Relaxed structures: In0.75Ga0.25As0.9375P0.0625/InAs on InAs(001)

Each layer is strained to the substrate's lattice, and an alloy is one quasirandom cell.

Bulk In0.75Ga0.25As0.9375P0.0625, strained in its (001) plane (15 As, 4 Ga, 12 In and 1 P atoms), relaxed in r2SCAN+rVV10:
32
Lattice="8.6069 0 0 0 8.6069 0 0 0 11.667" pbc="T T T"
Ga 4.325 4.337 0.649
In 8.587 0.023 0.709
In 8.59 4.291 0.695
In 4.323 8.579 0.678
As 2.262 4.299 2.051
As 6.346 4.314 2.083
As 2.159 0.001 2.203
As 6.446 8.601 2.238
In 2.178 2.208 3.649
In 6.429 2.213 3.66
In 2.172 6.394 3.669
In 6.437 6.397 3.679
As 0.002 2.258 5.159
As 4.301 2.251 5.192
As 8.598 6.348 5.191
As 4.314 6.356 5.223
In 4.321 0.018 6.599
In 8.585 0.012 6.607
Ga 4.316 4.285 6.588
Ga 8.595 4.291 6.581
As 2.156 4.305 7.872
As 6.45 4.217 7.951
As 6.434 0.092 8.149
As 2.165 8.592 8.067
In 2.171 2.204 9.457
Ga 6.431 2.209 9.453
In 2.217 6.388 9.492
In 6.397 6.399 9.488
As 8.505 2.166 10.826
As 4.4 2.259 10.915
As 0.002 6.454 10.906
P 4.309 6.346 10.994

A superlattice of the two layers (47 As, 5 Ga, 43 In and 1 P atoms), relaxed in r2SCAN:
96
Lattice="8.6069 0 0 0 8.6069 0 0 0 35.7634" pbc="T T T"
In 0.001 0 0.733
In 0 4.305 0.668
Ga 4.301 4.31 0.676
In 4.302 8.598 0.731
As 2.247 4.313 2.077
As 6.357 4.305 2.063
As 6.455 8.603 2.245
As 2.152 8.594 2.256
In 2.167 2.212 3.663
In 6.439 2.214 3.662
In 2.17 6.391 3.705
In 6.438 6.39 3.672
As 4.304 2.254 5.186
As 8.605 2.261 5.171
As 8.587 6.347 5.2
As 4.324 6.354 5.229
In 4.324 0.021 6.595
In 8.58 0.012 6.611
Ga 4.319 4.284 6.586
Ga 8.59 4.292 6.584
As 6.448 4.219 7.944
As 2.157 4.306 7.86
As 6.433 0.095 8.149
As 2.166 8.593 8.062
In 2.172 2.211 9.445
Ga 6.431 2.218 9.441
In 2.217 6.384 9.481
In 6.398 6.396 9.477
As 8.504 2.183 10.806
As 4.402 2.272 10.894
As 0.002 6.443 10.892
P 4.31 6.337 10.975
In 8.583 0.03 12.326
Ga 4.329 4.338 12.312
In 4.326 8.583 12.291
In 8.587 4.291 12.368
As 2.268 4.293 13.719
As 2.162 0.014 13.789
As 6.341 4.314 13.768
As 6.443 8.605 13.84
In 2.188 2.175 15.287
In 6.421 2.177 15.307
In 2.175 6.436 15.269
In 6.434 6.437 15.319
As 0.006 2.171 16.775
As 4.298 2.154 16.849
As 0.014 6.44 16.784
As 4.29 6.457 16.836
In 0.005 0.005 18.289
In 4.298 -0.001 18.345
In 0.006 4.301 18.325
In 4.298 4.307 18.354
As 2.137 0.001 19.84
As 6.47 0 19.83
As 6.464 4.304 19.848
As 2.144 4.303 19.859
In 2.147 2.147 21.364
In 6.461 2.147 21.356
In 2.146 6.46 21.362
In 6.462 6.459 21.356
As 4.306 2.147 22.872
As 8.605 2.148 22.881
As 4.305 6.458 22.869
As 8.606 6.457 22.881
In -0.001 4.303 24.391
In 4.305 4.303 24.386
In -0.001 8.606 24.396
In 4.305 8.605 24.391
As 2.152 4.302 25.906
As 6.456 4.302 25.907
As 2.153 8.605 25.907
As 6.455 8.605 25.908
In 2.15 2.149 27.421
In 6.458 2.149 27.422
In 2.15 6.454 27.422
In 6.458 6.454 27.423
As 0.001 2.143 28.944
As 4.304 2.149 28.932
As 0.001 6.46 28.947
As 4.304 6.454 28.933
In 4.304 4.301 30.443
In 4.304 8.605 30.446
In 0 4.3 30.451
In 0 8.606 30.479
As 2.172 -0.001 31.983
As 6.436 0 31.984
As 2.155 4.3 31.959
As 6.452 4.299 31.96
In 2.179 2.161 33.489
In 6.428 2.161 33.493
In 2.17 6.442 33.483
In 6.436 6.442 33.485
As 0.003 2.135 34.961
As 4.302 6.367 35.044
As 0.001 6.473 34.96
As 4.301 2.234 35.059
